Relaxed structures from a DFT study of Si on Ta's site at the 1/2⟨111⟩ screw dislocation in Ta (Im-3m)

They can include metastable forms and reference structures, such as a clean host or a free molecule. Learned potentials proposed many of the starting structures, and made any amorphous part.

The defect in the dipole's cell (SiTa404), relaxed in PBEsol with the first 222 atoms held:
405
Lattice="20.1175 -20.9409 1.3583 20.1175 20.9409 -1.3583 0 0 8.5265" pbc="T T T"
Ta 20.804 17.443 -1.094
Ta 11.43 10.471 -0.601
Ta 15.443 8.143 -0.408
Ta 23.48 12.792 -0.355
Ta 19.458 5.823 -0.274
Ta 19.456 10.471 -0.34
Ta 19.46 15.12 -0.248
Ta 6.075 5.815 -0.018
Ta 15.485 -1.178 0.117
Ta 10.098 3.543 0.249
Ta 4.705 -1.177 0.336
Ta 10.095 8.146 0.263
Ta 11.452 -3.509 0.509
Ta 14.115 5.815 0.529
Ta 14.104 10.471 0.475
Ta 26.17 12.791 0.496
Ta 11.443 -8.153 0.598
Ta 18.118 8.146 0.607
Ta 22.138 10.472 0.596
Ta 18.118 12.797 0.62
Ta 8.746 1.156 0.714
Ta 4.737 3.485 0.741
Ta 22.138 15.115 0.682
Ta 18.129 3.491 0.756
Ta 7.401 -5.836 0.891
Ta 14.124 1.143 0.868
Ta 18.154 -1.172 1.024
Ta 8.749 5.826 1.104
Ta 18.168 -5.827 1.238
Ta 3.366 -3.504 1.169
Ta 7.351 -1.213 1.179
Ta 22.187 -12.796 1.279
Ta 18.167 -10.471 1.303
Ta 22.187 -8.145 1.292
Ta 14.141 -3.52 1.258
Ta 26.201 -10.47 1.424
Ta 14.135 -8.151 1.41
Ta 12.771 8.145 1.365
Ta 3.385 1.16 1.489
Ta 12.771 3.489 1.484
Ta 16.779 10.472 1.513
Ta 10.095 -5.832 1.634
Ta 10.096 -1.192 1.639
Ta 16.785 5.818 1.579
Ta 20.797 8.15 1.568
Ta 20.796 12.794 1.581
Ta 24.825 15.109 1.56
Ta 20.804 17.443 1.748
Ta 16.803 1.158 1.829
Ta 7.421 3.49 1.853
Ta 6.049 -3.521 2.023
Ta 20.845 -15.119 2.147
Ta 16.823 -3.507 2.117
Ta 12.84 -1.213 2.105
Ta 20.849 -10.471 2.239
Ta 20.847 -5.822 2.173
Ta 11.442 5.825 2.249
Ta 11.43 10.471 2.241
Ta 24.862 -12.799 2.291
Ta 16.826 -8.151 2.261
Ta 2.035 -1.172 2.281
Ta 12.789 -5.837 2.379
Ta 6.066 1.143 2.444
Ta 15.443 8.143 2.435
Ta 28.875 -10.47 2.5
Ta 19.456 10.471 2.502
Ta 23.48 12.792 2.488
Ta 11.444 1.152 2.59
Ta 15.453 3.483 2.594
Ta 19.458 5.823 2.568
Ta 19.46 15.12 2.594
Ta 8.746 -8.153 2.663
Ta 8.739 -3.509 2.764
Ta 6.075 5.815 2.825
Ta 19.502 -3.498 3.03
Ta 15.485 -1.178 2.959
Ta 23.519 -15.124 3.134
Ta 10.098 3.543 3.091
Ta 10.095 8.146 3.105
Ta 19.509 -12.793 3.16
Ta 23.526 -10.471 3.228
Ta 19.508 -8.149 3.173
Ta 15.482 -5.833 3.197
Ta 4.705 -1.177 3.178
Ta 14.104 10.471 3.317
Ta 26.17 12.791 3.339
Ta 27.534 -12.796 3.361
Ta 11.443 -8.153 3.44
Ta 11.452 -3.509 3.352
Ta 14.115 5.815 3.371
Ta 18.118 8.146 3.449
Ta 22.138 10.472 3.438
Ta 18.118 12.796 3.462
Ta 22.138 15.115 3.524
Ta 8.746 1.156 3.556
Ta 4.737 3.485 3.583
Ta 18.129 3.491 3.598
Ta 7.401 -5.836 3.733
Ta 14.124 1.143 3.71
Ta 22.175 -17.45 3.944
Ta 18.154 -1.172 3.866
Ta 8.749 5.826 3.946
Ta 3.366 -3.504 4.011
Ta 7.351 -1.213 4.021
Ta 22.187 -12.796 4.121
Ta 18.167 -10.471 4.145
Ta 22.187 -8.145 4.134
Ta 18.168 -5.827 4.08
Ta 14.141 -3.52 4.1
Ta 12.771 8.145 4.207
Ta 26.201 -10.47 4.266
Ta 14.135 -8.151 4.252
Ta 3.385 1.16 4.331
Ta 12.771 3.489 4.326
Ta 16.785 5.818 4.422
Ta 20.797 8.15 4.41
Ta 16.779 10.472 4.355
Ta 20.796 12.794 4.423
Ta 24.825 15.109 4.402
Ta 10.095 -5.832 4.476
Ta 10.096 -1.192 4.481
Ta 20.804 17.443 4.59
Ta 16.803 1.158 4.671
Ta 7.421 3.49 4.695
Ta 6.049 -3.521 4.865
Ta 12.84 -1.213 4.947
Ta 20.845 -15.119 4.989
Ta 20.846 -5.822 5.015
Ta 16.823 -3.507 4.959
Ta 24.862 -12.799 5.134
Ta 20.849 -10.471 5.081
Ta 16.826 -8.151 5.103
Ta 2.035 -1.172 5.123
Ta 11.441 5.825 5.091
Ta 11.43 10.471 5.083
Ta 12.789 -5.837 5.221
Ta 28.875 -10.47 5.342
Ta 6.066 1.143 5.286
Ta 15.443 8.143 5.277
Ta 19.456 10.471 5.344
Ta 23.48 12.792 5.33
Ta 11.444 1.152 5.432
Ta 15.453 3.483 5.436
Ta 19.458 5.823 5.41
Ta 19.46 15.12 5.436
Ta 8.746 -8.153 5.505
Ta 8.739 -3.509 5.606
Ta 6.075 5.815 5.667
Ta 15.485 -1.178 5.801
Ta 19.502 -3.498 5.872
Ta 10.098 3.543 5.934
Ta 10.094 8.146 5.947
Ta 23.519 -15.124 5.976
Ta 19.509 -12.793 6.002
Ta 19.508 -8.149 6.015
Ta 15.482 -5.833 6.039
Ta 4.705 -1.177 6.02
Ta 23.526 -10.471 6.07
Ta 27.534 -12.796 6.204
Ta 11.452 -3.509 6.194
Ta 14.115 5.815 6.213
Ta 14.104 10.471 6.159
Ta 26.17 12.791 6.181
Ta 11.443 -8.153 6.282
Ta 18.118 8.146 6.291
Ta 22.138 10.472 6.28
Ta 18.118 12.796 6.304
Ta 8.746 1.156 6.398
Ta 4.736 3.485 6.425
Ta 18.129 3.491 6.441
Ta 22.138 15.115 6.365
Ta 7.401 -5.836 6.575
Ta 14.124 1.143 6.553
Ta 18.154 -1.172 6.708
Ta 22.175 -17.45 6.786
Ta 8.749 5.826 6.788
Ta 18.168 -5.827 6.922
Ta 3.366 -3.504 6.854
Ta 14.141 -3.52 6.942
Ta 7.351 -1.213 6.863
Ta 22.187 -12.796 6.963
Ta 18.167 -10.471 6.987
Ta 22.187 -8.145 6.976
Ta 12.771 8.145 7.049
Ta 26.201 -10.47 7.108
Ta 14.135 -8.151 7.094
Ta 3.385 1.16 7.173
Ta 12.771 3.489 7.168
Ta 16.779 10.472 7.197
Ta 24.825 15.109 7.244
Ta 10.095 -5.832 7.318
Ta 10.096 -1.192 7.323
Ta 16.785 5.818 7.263
Ta 20.797 8.15 7.252
Ta 20.796 12.794 7.264
Ta 16.803 1.158 7.513
Ta 7.421 3.49 7.536
Ta 6.049 -3.521 7.707
Ta 20.845 -15.119 7.831
Ta 16.823 -3.507 7.802
Ta 12.839 -1.213 7.789
Ta 20.849 -10.471 7.924
Ta 16.826 -8.151 7.946
Ta 20.847 -5.822 7.858
Ta 11.442 5.825 7.933
Ta 24.862 -12.799 7.976
Ta 2.035 -1.172 7.965
Ta 12.789 -5.837 8.063
Ta 6.066 1.143 8.128
Ta 28.875 -10.47 8.185
Ta 8.746 -8.153 8.347
Ta 11.444 1.152 8.274
Ta 15.453 3.483 8.277
Ta 8.739 -3.509 8.448
Ta 19.502 -3.498 8.715
Ta 23.519 -15.124 8.819
Ta 19.508 -12.793 8.845
Ta 23.526 -10.471 8.913
Ta 19.508 -8.149 8.858
Ta 15.482 -5.833 8.882
Ta 27.534 -12.796 9.046
Ta 22.175 -17.45 9.629
Ta 27.519 10.472 -0.519
Ta 15.441 12.8 -0.403
Ta 23.478 8.153 -0.349
Ta 23.473 3.508 -0.18
Ta 34.254 3.492 -0.166
Ta 19.476 1.162 -0.057
Ta 19.477 19.776 -0.03
Ta 23.504 -1.154 0.098
Ta 36.905 -1.155 0.347
Ta 27.548 -3.445 0.424
Ta 30.184 5.814 0.351
Ta 27.537 -8.134 0.533
Ta 32.815 1.218 0.512
Ta 26.167 8.158 0.518
Si 30.02 1.289 0.725
Ta 26.14 3.527 0.713
Ta 22.134 5.83 0.679
Ta 31.55 -5.81 0.774
Ta 18.127 17.456 0.77
Ta 22.152 1.171 0.906
Ta 31.478 -1.1 0.953
Ta 32.88 5.798 1.017
Ta 35.562 -3.477 1.098
Ta 26.191 -1.119 1.089
Ta 18.16 -15.118 1.205
Ta 22.183 -3.488 1.155
Ta 28.86 8.156 1.342
Ta 14.124 -12.801 1.408
Ta 26.202 -5.798 1.369
Ta 12.767 12.799 1.369
Ta 35.582 1.182 1.479
Ta 28.796 3.544 1.536
Ta 24.824 10.474 1.49
Ta 10.094 -10.473 1.643
Ta 30.21 -8.136 1.63
Ta 30.226 -3.482 1.624
Ta 24.815 5.84 1.584
Ta 16.785 15.126 1.59
Ta 20.803 3.497 1.726
Ta 24.829 1.183 1.841
Ta 20.825 -19.778 1.894
Ta 34.227 -5.809 1.889
Ta 20.831 -1.167 1.977
Ta 16.813 -17.441 2.054
Ta 34.205 -1.136 2.138
Ta 31.512 3.445 2.064
Ta 31.555 8.132 2.103
Ta 24.868 -3.473 2.168
Ta 28.91 -1.095 2.23
Ta 16.818 -12.795 2.25
Ta 24.865 -8.137 2.308
Ta 27.519 10.474 2.325
Ta 12.787 -10.477 2.436
Ta 38.27 1.171 2.418
Ta 27.5 5.861 2.437
Ta 15.442 12.798 2.438
Ta 28.87 -5.802 2.48
Ta 23.477 8.155 2.495
Ta 27.49 1.222 2.746
Ta 23.48 3.506 2.661
Ta 34.259 3.537 2.673
Ta 32.902 -3.493 2.81
Ta 19.479 1.161 2.786
Ta 19.48 19.775 2.809
Ta 23.516 -1.153 2.943
Ta 19.5 -17.443 2.978
Ta 15.468 -15.114 3.163
Ta 23.526 -5.813 3.166
Ta 36.915 -1.155 3.182
Ta 30.207 5.802 3.177
Ta 15.477 -10.476 3.265
Ta 27.543 -3.475 3.269
Ta 27.537 -8.138 3.374
Ta 33.017 1.2 3.383
Ta 26.171 8.157 3.366
Ta 30.212 1.213 3.465
Ta 22.137 5.828 3.521
Ta 31.552 -5.817 3.616
Ta 26.168 3.519 3.56
Ta 18.133 17.449 3.612
Ta 22.158 1.168 3.744
Ta 31.588 -1.205 3.794
Ta 35.581 -3.487 3.94
Ta 26.216 -1.134 3.931
Ta 32.905 5.816 3.863
Ta 18.162 -15.115 4.047
Ta 22.187 -3.488 3.998
Ta 14.128 -12.796 4.247
Ta 26.2 -5.807 4.213
Ta 28.87 8.146 4.18
Ta 12.766 12.794 4.212
Ta 35.622 1.179 4.333
Ta 24.825 10.473 4.333
Ta 28.852 3.502 4.367
Ta 24.823 5.832 4.428
Ta 16.788 15.124 4.435
Ta 10.096 -10.476 4.486
Ta 30.211 -8.144 4.471
Ta 30.21 -3.517 4.467
Ta 20.805 3.495 4.567
Ta 20.827 -19.778 4.736
Ta 34.233 -5.821 4.735
Ta 24.835 1.174 4.689
Ta 20.834 -1.167 4.818
Ta 16.826 -17.434 4.895
Ta 31.563 3.452 4.913
Ta 31.559 8.135 4.945
Ta 24.87 -3.475 5.012
Ta 34.255 -1.165 4.99
Ta 16.821 -12.791 5.093
Ta 28.923 -1.124 5.066
Ta 24.863 -8.14 5.15
Ta 27.521 10.471 5.167
Ta 12.789 -10.475 5.279
Ta 28.868 -5.816 5.323
Ta 38.276 1.168 5.26
Ta 27.518 5.836 5.268
Ta 23.48 8.152 5.336
Ta 15.442 12.798 5.281
Ta 23.485 3.504 5.502
Ta 34.278 3.525 5.517
Ta 19.477 1.161 5.627
Ta 27.522 1.195 5.597
Ta 32.906 -3.516 5.656
Ta 19.477 19.776 5.654
Ta 19.502 -17.44 5.82
Ta 23.517 -1.159 5.786
Ta 15.479 -15.107 6.01
Ta 23.526 -5.813 6.009
Ta 36.924 -1.167 6.033
Ta 30.209 5.8 6.035
Ta 15.479 -10.473 6.108
Ta 27.546 -3.475 6.105
Ta 27.535 -8.139 6.217
Ta 32.967 1.176 6.198
Ta 26.172 8.154 6.206
Ta 26.16 3.506 6.392
Ta 22.137 5.828 6.363
Ta 31.55 -5.825 6.46
Ta 30.185 1.169 6.51
Ta 18.124 17.451 6.454
Ta 31.593 -1.261 6.608
Ta 22.155 1.167 6.585
Ta 32.904 5.818 6.699
Ta 22.186 -3.488 6.839
Ta 35.566 -3.486 6.79
Ta 26.213 -1.132 6.789
Ta 18.166 -15.114 6.891
Ta 28.865 8.145 7.024
Ta 14.13 -12.795 7.091
Ta 26.2 -5.804 7.057
Ta 12.767 12.797 7.054
Ta 35.598 1.171 7.179
Ta 28.811 3.519 7.217
Ta 24.826 10.472 7.174
Ta 10.096 -10.477 7.327
Ta 30.21 -8.14 7.314
Ta 30.19 -3.508 7.311
Ta 24.819 5.835 7.269
Ta 16.785 15.125 7.275
Ta 20.802 3.497 7.409
Ta 24.804 1.177 7.52
Ta 20.828 -19.778 7.579
Ta 34.228 -5.818 7.577
Ta 16.821 -17.439 7.739
Ta 20.83 -1.167 7.661
Ta 34.205 -1.135 7.841
Ta 31.529 3.444 7.75
Ta 31.555 8.136 7.788
Ta 16.821 -12.794 7.936
Ta 24.87 -3.47 7.853
Ta 28.902 -1.079 7.915
Ta 24.865 -8.138 7.993
Ta 12.788 -10.475 8.122
Ta 38.261 1.167 8.106
Ta 27.507 5.838 8.115
Ta 28.869 -5.803 8.17
Ta 27.458 1.224 8.428
Ta 32.883 -3.485 8.509
Ta 19.498 -17.444 8.663
Ta 15.468 -15.115 8.853
Ta 23.526 -5.811 8.851
Ta 15.477 -10.475 8.951

The defect in the dipole's cell (SiTa404), relaxed in PBEsol with the first 222 atoms held:
405
Lattice="20.1175 -20.9409 1.3583 20.1175 20.9409 -1.3583 0 0 8.5265" pbc="T T T"
Ta 20.804 17.443 -1.094
Ta 27.516 10.471 -0.531
Ta 15.443 8.143 -0.408
Ta 23.48 12.792 -0.355
Ta 19.458 5.823 -0.274
Ta 19.456 10.471 -0.34
Ta 19.46 15.12 -0.248
Ta 6.075 5.815 -0.018
Ta 15.485 -1.178 0.117
Ta 10.098 3.543 0.249
Ta 4.705 -1.177 0.336
Ta 10.095 8.146 0.263
Ta 11.452 -3.509 0.509
Ta 14.115 5.815 0.529
Ta 26.17 12.791 0.496
Ta 11.443 -8.153 0.598
Ta 18.118 8.146 0.607
Ta 22.138 10.472 0.596
Ta 18.118 12.797 0.62
Ta 8.746 1.156 0.714
Ta 4.737 3.485 0.741
Ta 22.138 15.115 0.682
Ta 18.129 3.491 0.756
Ta 7.401 -5.836 0.891
Ta 14.124 1.143 0.868
Ta 8.749 5.826 1.104
Ta 18.167 -15.114 1.217
Ta 18.168 -5.827 1.238
Ta 3.366 -3.504 1.169
Ta 7.351 -1.213 1.179
Ta 22.187 -12.796 1.279
Ta 18.167 -10.471 1.303
Ta 14.141 -3.52 1.258
Ta 14.135 -8.151 1.41
Ta 12.771 8.145 1.365
Ta 3.385 1.16 1.489
Ta 12.771 3.489 1.484
Ta 16.779 10.472 1.513
Ta 24.824 10.471 1.48
Ta 10.094 -10.47 1.628
Ta 10.095 -5.832 1.634
Ta 10.096 -1.192 1.639
Ta 16.785 5.818 1.579
Ta 20.797 8.15 1.568
Ta 20.796 12.794 1.581
Ta 24.825 15.109 1.56
Ta 20.804 17.443 1.748
Ta 16.803 1.158 1.829
Ta 20.829 -19.777 1.908
Ta 7.421 3.49 1.853
Ta 6.049 -3.521 2.023
Ta 20.845 -15.119 2.147
Ta 16.823 -3.507 2.117
Ta 12.84 -1.213 2.105
Ta 20.849 -10.471 2.239
Ta 11.442 5.825 2.249
Ta 16.825 -12.791 2.253
Ta 24.862 -12.799 2.291
Ta 16.826 -8.151 2.261
Ta 2.035 -1.172 2.281
Ta 27.516 10.471 2.311
Ta 12.789 -10.47 2.43
Ta 12.789 -5.837 2.379
Ta 6.066 1.143 2.444
Ta 15.443 8.143 2.435
Ta 19.456 10.471 2.502
Ta 23.48 12.792 2.488
Ta 11.444 1.152 2.59
Ta 15.453 3.483 2.594
Ta 19.458 5.823 2.568
Ta 19.46 15.12 2.594
Ta 8.746 -8.153 2.663
Ta 8.739 -3.509 2.764
Ta 6.075 5.815 2.825
Ta 19.501 -17.442 2.993
Ta 15.485 -1.178 2.959
Ta 23.519 -15.124 3.134
Ta 10.098 3.543 3.091
Ta 10.095 8.146 3.105
Ta 19.509 -12.793 3.16
Ta 19.508 -8.149 3.173
Ta 15.482 -5.833 3.197
Ta 4.705 -1.177 3.178
Ta 15.481 -10.47 3.261
Ta 26.17 12.791 3.339
Ta 27.534 -12.796 3.361
Ta 11.443 -8.153 3.44
Ta 11.452 -3.509 3.352
Ta 14.115 5.815 3.371
Ta 18.118 8.146 3.449
Ta 22.138 10.472 3.438
Ta 18.118 12.796 3.462
Ta 22.138 15.115 3.524
Ta 8.746 1.156 3.556
Ta 4.737 3.485 3.583
Ta 18.129 3.491 3.598
Ta 7.401 -5.836 3.733
Ta 14.124 1.143 3.71
Ta 22.175 -17.45 3.944
Ta 8.749 5.826 3.946
Ta 3.366 -3.504 4.011
Ta 7.351 -1.213 4.021
Ta 18.167 -15.114 4.059
Ta 22.187 -12.796 4.121
Ta 18.167 -10.471 4.145
Ta 18.168 -5.827 4.08
Ta 14.141 -3.52 4.1
Ta 12.771 8.145 4.207
Ta 14.135 -8.151 4.252
Ta 3.385 1.16 4.331
Ta 12.771 3.489 4.326
Ta 24.824 10.471 4.322
Ta 16.785 5.818 4.422
Ta 20.797 8.15 4.41
Ta 16.779 10.472 4.355
Ta 20.796 12.794 4.423
Ta 24.825 15.109 4.402
Ta 10.094 -10.47 4.47
Ta 10.095 -5.832 4.476
Ta 10.096 -1.192 4.481
Ta 20.804 17.443 4.59
Ta 16.803 1.158 4.671
Ta 7.421 3.49 4.695
Ta 20.829 -19.777 4.751
Ta 6.049 -3.521 4.865
Ta 12.84 -1.213 4.947
Ta 20.845 -15.119 4.989
Ta 16.823 -3.507 4.959
Ta 16.824 -12.791 5.095
Ta 24.862 -12.799 5.134
Ta 20.849 -10.471 5.081
Ta 16.826 -8.151 5.103
Ta 2.035 -1.172 5.123
Ta 11.441 5.825 5.091
Ta 12.789 -5.837 5.221
Ta 27.516 10.471 5.153
Ta 12.789 -10.47 5.272
Ta 6.066 1.143 5.286
Ta 15.443 8.143 5.277
Ta 19.456 10.471 5.344
Ta 23.48 12.792 5.33
Ta 11.444 1.152 5.432
Ta 15.453 3.483 5.436
Ta 19.458 5.823 5.41
Ta 19.46 15.12 5.436
Ta 8.746 -8.153 5.505
Ta 8.739 -3.509 5.606
Ta 6.075 5.815 5.667
Ta 19.501 -17.442 5.835
Ta 15.485 -1.178 5.801
Ta 10.098 3.543 5.934
Ta 10.094 8.146 5.947
Ta 23.519 -15.124 5.976
Ta 19.509 -12.793 6.002
Ta 19.508 -8.149 6.015
Ta 15.482 -5.833 6.039
Ta 4.705 -1.177 6.02
Ta 15.481 -10.47 6.103
Ta 27.534 -12.796 6.204
Ta 11.452 -3.509 6.194
Ta 14.115 5.815 6.213
Ta 26.17 12.791 6.181
Ta 11.443 -8.153 6.282
Ta 18.118 8.146 6.291
Ta 22.138 10.472 6.28
Ta 18.118 12.796 6.304
Ta 8.746 1.156 6.398
Ta 4.736 3.485 6.425
Ta 18.129 3.491 6.441
Ta 22.138 15.115 6.365
Ta 7.401 -5.836 6.575
Ta 14.124 1.143 6.553
Ta 22.175 -17.45 6.786
Ta 8.749 5.826 6.788
Ta 18.167 -15.114 6.901
Ta 18.168 -5.827 6.922
Ta 3.366 -3.504 6.854
Ta 14.141 -3.52 6.942
Ta 7.351 -1.213 6.863
Ta 22.187 -12.796 6.963
Ta 18.167 -10.471 6.987
Ta 12.771 8.145 7.049
Ta 14.135 -8.151 7.094
Ta 3.385 1.16 7.173
Ta 12.771 3.489 7.168
Ta 16.779 10.472 7.197
Ta 24.824 10.471 7.163
Ta 24.825 15.109 7.244
Ta 10.094 -10.47 7.313
Ta 10.095 -5.832 7.318
Ta 10.096 -1.192 7.323
Ta 16.785 5.818 7.263
Ta 20.797 8.15 7.252
Ta 20.796 12.794 7.264
Ta 16.803 1.158 7.513
Ta 7.421 3.49 7.536
Ta 20.829 -19.777 7.593
Ta 6.049 -3.521 7.707
Ta 20.845 -15.119 7.831
Ta 16.823 -3.507 7.802
Ta 12.839 -1.213 7.789
Ta 16.824 -12.791 7.938
Ta 20.849 -10.471 7.924
Ta 16.826 -8.151 7.946
Ta 11.442 5.825 7.933
Ta 24.862 -12.799 7.976
Ta 2.035 -1.172 7.965
Ta 12.789 -10.47 8.114
Ta 12.789 -5.837 8.063
Ta 6.066 1.143 8.128
Ta 8.746 -8.153 8.347
Ta 11.444 1.152 8.274
Ta 15.453 3.483 8.277
Ta 8.739 -3.509 8.448
Ta 19.501 -17.442 8.678
Ta 23.519 -15.124 8.819
Ta 19.508 -12.793 8.845
Ta 15.481 -10.47 8.946
Ta 19.508 -8.149 8.858
Ta 15.482 -5.833 8.882
Ta 27.534 -12.796 9.046
Ta 22.175 -17.45 9.629
Ta 11.433 10.472 -0.588
Ta 23.483 8.147 -0.376
Ta 15.445 12.803 -0.381
Ta 19.483 1.161 -0.067
Ta 34.249 3.508 -0.145
Ta 30.205 1.095 0.033
Ta 19.472 19.777 -0.009
Ta 23.546 -1.162 0.079
Ta 30.21 5.822 0.21
Ta 36.903 -1.157 0.407
Ta 27.533 -3.553 0.547
Ta 26.172 8.151 0.471
Ta 14.106 10.474 0.482
Ta 27.533 -8.156 0.573
Ta 26.171 3.502 0.567
Ta 22.139 5.826 0.646
Ta 32.897 1.198 0.693
Ta 31.55 -5.821 0.849
Ta 18.124 17.454 0.801
Ta 22.163 1.164 0.861
Ta 18.159 -1.173 1.028
Ta 32.903 5.831 0.979
Ta 26.26 -1.158 1.106
Ta 22.196 -3.483 1.168
Ta 35.554 -3.476 1.175
Ta 28.865 3.474 1.244
Ta 22.184 -8.144 1.304
Ta 31.49 -1.143 1.257
Ta 28.862 8.148 1.275
Ta 14.135 -12.791 1.393
Ta 26.2 -10.475 1.44
Ta 26.179 -5.841 1.439
Ta 12.772 12.804 1.404
Ta 35.581 1.172 1.547
Ta 24.826 5.831 1.506
Ta 16.779 15.133 1.617
Ta 30.212 -8.148 1.672
Ta 24.811 1.171 1.739
Ta 20.807 3.496 1.701
Ta 30.19 -3.532 1.757
Ta 34.22 -5.804 1.945
Ta 31.564 3.525 1.898
Ta 20.838 -1.165 1.969
Ta 16.816 -17.44 2.081
Ta 31.56 8.153 2.061
Ta 20.851 -5.817 2.187
Ta 24.88 -3.471 2.206
Ta 24.858 -8.145 2.339
Ta 34.228 -1.142 2.306
Ta 27.517 5.83 2.299
Ta 11.433 10.474 2.254
Ta 28.877 -10.471 2.518
Ta 28.846 -1.163 2.467
Ta 38.264 1.172 2.457
Ta 27.448 1.269 2.481
Ta 23.481 8.148 2.466
Ta 15.444 12.805 2.46
Ta 28.864 -5.824 2.565
Ta 23.479 3.509 2.592
Ta 34.254 3.514 2.697
Ta 19.478 1.162 2.775
Ta 19.474 19.777 2.834
Ta 32.862 -3.464 2.941
Ta 23.518 -1.149 2.926
Ta 30.241 1.235 2.872
Ta 19.507 -3.496 3.037
Ta 30.209 5.845 3.051
Ta 15.482 -15.111 3.17
Ta 23.525 -10.471 3.238
Ta 23.523 -5.808 3.196
Ta 36.911 -1.155 3.251
Ta 26.171 8.154 3.31
Ta 14.106 10.474 3.323
Ta 27.536 -8.145 3.417
Ta 27.54 -3.486 3.377
Ta 26.155 3.536 3.419
Ta 32.934 1.202 3.535
Ta 22.135 5.827 3.488
Ta 18.124 17.454 3.644
Ta 31.553 -5.81 3.697
Ta 22.151 1.17 3.708
Ta 32.91 5.842 3.826
Ta 18.157 -1.172 3.87
Ta 22.192 -3.481 4.01
Ta 35.554 -3.473 4.018
Ta 26.232 -1.115 3.955
Ta 22.186 -8.142 4.147
Ta 31.505 -1.116 4.093
Ta 28.866 3.534 4.095
Ta 28.864 8.157 4.118
Ta 14.137 -12.789 4.234
Ta 12.773 12.803 4.244
Ta 26.2 -10.471 4.281
Ta 26.191 -5.813 4.271
Ta 24.824 5.839 4.347
Ta 35.593 1.177 4.39
Ta 30.213 -8.142 4.512
Ta 20.803 3.5 4.544
Ta 16.779 15.132 4.459
Ta 30.195 -3.488 4.609
Ta 24.809 1.193 4.584
Ta 31.582 3.541 4.743
Ta 34.223 -5.8 4.788
Ta 20.836 -1.164 4.812
Ta 16.822 -17.437 4.922
Ta 31.561 8.156 4.906
Ta 20.851 -5.815 5.029
Ta 24.879 -3.465 5.064
Ta 34.224 -1.14 5.142
Ta 27.523 5.845 5.148
Ta 11.433 10.471 5.095
Ta 24.859 -8.142 5.179
Ta 38.267 1.171 5.3
Ta 27.484 1.257 5.299
Ta 23.481 8.15 5.31
Ta 15.445 12.802 5.303
Ta 28.876 -10.47 5.36
Ta 28.879 -5.822 5.396
Ta 23.485 3.507 5.436
Ta 28.887 -1.157 5.509
Ta 34.261 3.515 5.541
Ta 19.48 1.164 5.619
Ta 30.286 1.277 5.686
Ta 19.471 19.777 5.676
Ta 32.86 -3.464 5.799
Ta 23.517 -1.149 5.762
Ta 19.506 -3.496 5.88
Ta 30.215 5.832 5.901
Ta 15.486 -15.111 6.013
Ta 23.526 -5.811 6.039
Ta 23.525 -10.47 6.079
Ta 36.908 -1.156 6.096
Ta 27.545 -3.525 6.226
Ta 26.173 8.151 6.156
Ta 14.106 10.473 6.166
Ta 27.535 -8.148 6.258
Ta 26.17 3.525 6.267
Ta 22.14 5.826 6.332
Ta 32.938 1.179 6.379
Ta 31.565 -5.835 6.528
Ta 22.162 1.165 6.55
Ta 18.122 17.454 6.486
Ta 18.159 -1.172 6.713
Ta 32.91 5.836 6.668
Ta 26.257 -1.136 6.791
Ta 22.192 -3.484 6.852
Ta 35.55 -3.474 6.86
Ta 31.47 -1.151 6.942
Ta 28.865 3.476 6.948
Ta 22.185 -8.143 6.988
Ta 28.867 8.149 6.96
Ta 14.137 -12.79 7.077
Ta 26.2 -10.473 7.122
Ta 26.195 -5.821 7.118
Ta 12.773 12.8 7.092
Ta 35.582 1.172 7.238
Ta 24.832 5.826 7.194
Ta 16.782 15.129 7.301
Ta 30.215 -8.152 7.355
Ta 30.201 -3.551 7.44
Ta 24.847 1.189 7.429
Ta 20.809 3.495 7.385
Ta 34.227 -5.813 7.627
Ta 31.566 3.506 7.596
Ta 20.844 -1.166 7.656
Ta 31.56 8.153 7.746
Ta 16.819 -17.439 7.765
Ta 20.849 -5.819 7.871
Ta 24.881 -3.494 7.905
Ta 24.858 -8.147 8.017
Ta 34.196 -1.152 7.988
Ta 27.523 5.823 7.99
Ta 27.527 1.089 8.136
Ta 38.262 1.17 8.142
Ta 28.876 -10.474 8.202
Ta 28.872 -5.85 8.243
Si 28.875 -1.361 8.261
Ta 23.491 3.501 8.278
Ta 32.86 -3.492 8.624
Ta 19.508 -3.497 8.721
Ta 15.483 -15.111 8.856
Ta 23.524 -10.472 8.922
Ta 23.52 -5.82 8.884
